Relaxed point defects in Nb5Re3 (Im-3m)

Each is one defect in a periodic cell, named by the atoms that it adds and removes. Nearby atoms may have rearranged, and its site needn't be the most stable one. Unless it was free, the lattice is the bulk crystal's, which may come from another functional.

One interstitial O atom (Nb40ORe24), relaxed in r2SCAN with the lattice free:
65
Lattice="6.4272 6.4712 -6.4272 6.4272 6.4712 6.4272 6.4272 -6.4712 6.4272" pbc="T T T"
Re 6.429 3.246 -3.215
Re 6.429 6.457 -3.222
Nb 4.815 4.848 -1.615
Nb 8.043 4.848 -1.615
Nb 8.032 8.083 -1.617
Re 3.208 3.22 -0.017
Re 6.429 3.24 -0.017
Re 9.651 3.22 -0.017
Nb 6.429 6.465 -0.017
Re 9.647 6.488 -0.017
Nb 1.629 1.574 1.61
Nb 4.828 1.611 1.586
Nb 8.03 1.611 1.586
Nb 11.229 1.574 1.61
Nb 4.815 4.848 1.582
Nb 8.043 4.848 1.582
Nb 11.252 4.879 1.587
Nb 8.032 8.083 1.584
Nb 11.223 8.14 1.616
Re 3.229 -0.016 3.21
Re 6.429 0.017 3.202
Re 9.629 -0.016 3.21
Nb 3.214 3.235 3.195
Re 6.429 3.246 3.181
Nb 9.645 3.235 3.195
Re 12.856 3.22 3.189
Re 6.429 6.457 3.189
Re 9.656 6.455 3.184
Re 12.856 6.488 3.192
Nb 9.641 9.706 3.199
Nb 4.825 -1.592 4.807
Nb 8.033 -1.592 4.807
Nb 11.254 1.611 4.81
Nb 4.796 1.669 4.778
Nb 8.062 1.669 4.778
Nb 8.049 4.849 4.791
Nb 11.258 4.848 4.797
Nb 14.454 4.848 4.797
Nb 8.056 8.045 4.784
Nb 11.255 8.083 4.808
Nb 14.457 8.083 4.808
Re 6.429 -3.588 6.411
O 6.429 -1.642 6.411
Re 9.638 0.017 6.411
Nb 6.429 0.338 6.411
Re 9.658 3.246 6.411
Re 12.856 3.24 6.411
Re 16.054 3.246 6.411
Re 6.429 3.287 6.411
Nb 6.429 6.403 6.411
Re 9.651 6.457 6.411
Nb 12.856 6.465 6.411
Re 16.062 6.457 6.411
Nb 8.033 -1.592 8.015
Nb 11.254 1.611 8.011
Nb 8.062 1.669 8.043
Nb 8.049 4.849 8.031
Nb 11.258 4.848 8.025
Nb 14.454 4.848 8.025
Nb 17.663 4.849 8.031
Re 9.629 -0.016 9.611
Nb 9.645 3.235 9.626
Re 12.856 3.22 9.632
Nb 11.236 -1.623 11.218
Nb 11.229 1.574 11.211
